Relaxed crystal structures

KMg2BiSe (Pnma), relaxed in HSE06+D3:
{"group": "Pnma", "cell": {"a": 9.187, "b": 4.774, "c": 11.973}, "sites": [["K", "4c", 0.2741, 0.75, 0.3367], ["Mg", "4c", 0.1124, 0.25, 0.1215], ["Mg", "4c", 0.4016, 0.75, 0.0457], ["Bi", "4c", 0.4563, 0.25, 0.171], ["Se", "4c", 0.1279, 0.75, 0.0309]]}

KMg2BiTe (Pnma), relaxed in HSE06+D3:
{"group": "Pnma", "cell": {"a": 10.933, "b": 4.674, "c": 12.001}, "sites": [["K", "4c", 0.2433, 0.75, 0.3162], ["Mg", "4c", 0.0524, 0.25, 0.1158], ["Mg", "4c", 0.4121, 0.75, 0.0458], ["Bi", "4c", 0.4665, 0.25, 0.1681], ["Te", "4c", 0.1548, 0.75, 0.028]]}

CsMg2BiTe (Pnma), relaxed in HSE06+D3:
{"group": "Pnma", "cell": {"a": 11.126, "b": 4.805, "c": 12.218}, "sites": [["Cs", "4c", 0.2496, 0.75, 0.3272], ["Mg", "4c", 0.0427, 0.25, 0.121], ["Mg", "4c", 0.4059, 0.75, 0.0472], ["Bi", "4c", 0.4672, 0.25, 0.1599], ["Te", "4c", 0.1447, 0.75, 0.0405]]}

CsMg2BiTe (Pnma), relaxed in HSE06+D3:
{"group": "Pnma", "cell": {"a": 9.245, "b": 4.663, "c": 15.449}, "sites": [["Cs", "4c", 0.1285, 0.75, 0.2509], ["Mg", "4c", 0.1383, 0.25, 0.0073], ["Mg", "4c", 0.6127, 0.25, -0.0087], ["Bi", "4c", 0.3793, 0.25, 0.1178], ["Te", "4c", 0.8761, 0.25, 0.0999]]}

CsCaMgBiTe (Pnma), relaxed in HSE06+D3:
{"group": "Pnma", "cell": {"a": 9.901, "b": 4.858, "c": 15.423}, "sites": [["Cs", "4c", 0.1381, 0.75, 0.2545], ["Ca", "4c", 0.1405, 0.25, 0.0129], ["Mg", "4c", 0.6033, 0.25, -0.0126], ["Bi", "4c", 0.396, 0.25, 0.1209], ["Te", "4c", 0.8626, 0.25, 0.1021]]}

KMg2BiTe (Pnma), relaxed in HSE06+D3:
{"group": "Pnma", "cell": {"a": 11.66, "b": 4.615, "c": 11.707}, "sites": [["K", "4c", 0.2466, 0.75, 0.3231], ["Mg", "4c", 0.043, 0.25, 0.1025], ["Mg", "4c", 0.396, 0.75, 0.0493], ["Te", "4c", 0.4824, 0.25, 0.159], ["Bi", "4c", 0.1609, 0.75, 0.0352]]}

NaMg2BiTe (Pnma), relaxed in HSE06+D3:
{"group": "Pnma", "cell": {"a": 10.125, "b": 4.64, "c": 11.976}, "sites": [["Na", "4c", 0.3787, 0.75, 0.3517], ["Mg", "4c", 0.1994, 0.25, 0.1577], ["Mg", "4c", 0.4236, 0.75, 0.0543], ["Bi", "4c", 0.4891, 0.25, 0.1815], ["Te", "4c", 0.1553, 0.75, 0.0292]]}

KMg2BiTe (Pnma), relaxed in HSE06+D3:
{"group": "Pnma", "cell": {"a": 9.7, "b": 4.776, "c": 12.665}, "sites": [["K", "4c", 0.3116, 0.75, 0.3497], ["Mg", "4c", 0.1928, 0.25, 0.1568], ["Mg", "4c", 0.4249, 0.75, 0.0563], ["Bi", "4c", 0.4984, 0.25, 0.1707], ["Te", "4c", 0.1425, 0.75, 0.0503]]}

KMg2BiTe (Pnma), relaxed in HSE06+D3:
{"group": "Pnma", "cell": {"a": 9.067, "b": 4.566, "c": 14.832}, "sites": [["K", "4c", 0.1314, 0.75, 0.2512], ["Mg", "4c", 0.1395, 0.25, 0.0102], ["Mg", "4c", 0.6115, 0.25, -0.011], ["Bi", "4c", 0.3823, 0.25, 0.1283], ["Te", "4c", 0.8728, 0.25, 0.1047]]}

RbMg2BiTe (Pnma), relaxed in HSE06+D3:
{"group": "Pnma", "cell": {"a": 9.137, "b": 4.613, "c": 15.068}, "sites": [["Rb", "4c", 0.128, 0.75, 0.2502], ["Mg", "4c", 0.1388, 0.25, 0.0083], ["Mg", "4c", 0.6124, 0.25, -0.0098], ["Bi", "4c", 0.3803, 0.25, 0.1233], ["Te", "4c", 0.8749, 0.25, 0.1033]]}

KMg2BiTe (Pnma), relaxed in HSE06+D3:
{"group": "Pnma", "cell": {"a": 16.776, "b": 4.672, "c": 8.012}, "sites": [["K", "4c", 0.249, 0.25, 0.7442], ["Mg", "4c", 0.0551, 0.75, 0.9303], ["Mg", "4c", 0.0631, 0.25, 0.4027], ["Bi", "4c", 0.1206, 0.25, 0.0769], ["Te", "4c", 0.1062, 0.75, 0.5828]]}

KMg2BiTe (Pnma), relaxed in r2SCAN+rVV10:
{"group": "Pnma", "cell": {"a": 17.124, "b": 4.754, "c": 8.172}, "sites": [["K", "4c", 0.249, 0.25, 0.7442], ["Mg", "4c", 0.0556, 0.75, 0.9307], ["Mg", "4c", 0.063, 0.25, 0.4017], ["Bi", "4c", 0.1188, 0.25, 0.0773], ["Te", "4c", 0.1046, 0.75, 0.5822]]}

RbMg2BiTe (Pnma), relaxed in r2SCAN+rVV10:
{"group": "Pnma", "cell": {"a": 17.718, "b": 4.777, "c": 8.211}, "sites": [["Rb", "4c", 0.2486, 0.25, 0.7436], ["Mg", "4c", 0.054, 0.75, 0.9308], ["Mg", "4c", 0.0609, 0.25, 0.4016], ["Bi", "4c", 0.1141, 0.25, 0.0776], ["Te", "4c", 0.1011, 0.75, 0.5814]]}

KMg2BiTe (Pnnm), relaxed in HSE06+D3:
{"group": "Pnnm", "cell": {"a": 8.012, "b": 16.757, "c": 4.67}, "sites": [["K", "4g", 0.0008, 0.2503, 0], ["Mg", "4g", 0.3248, 0.0637, 0], ["Mg", "4g", 0.3377, 0.4459, 0], ["Bi", "4g", 0.3344, 0.6187, 0], ["Te", "4g", 0.3349, 0.8912, 0]]}
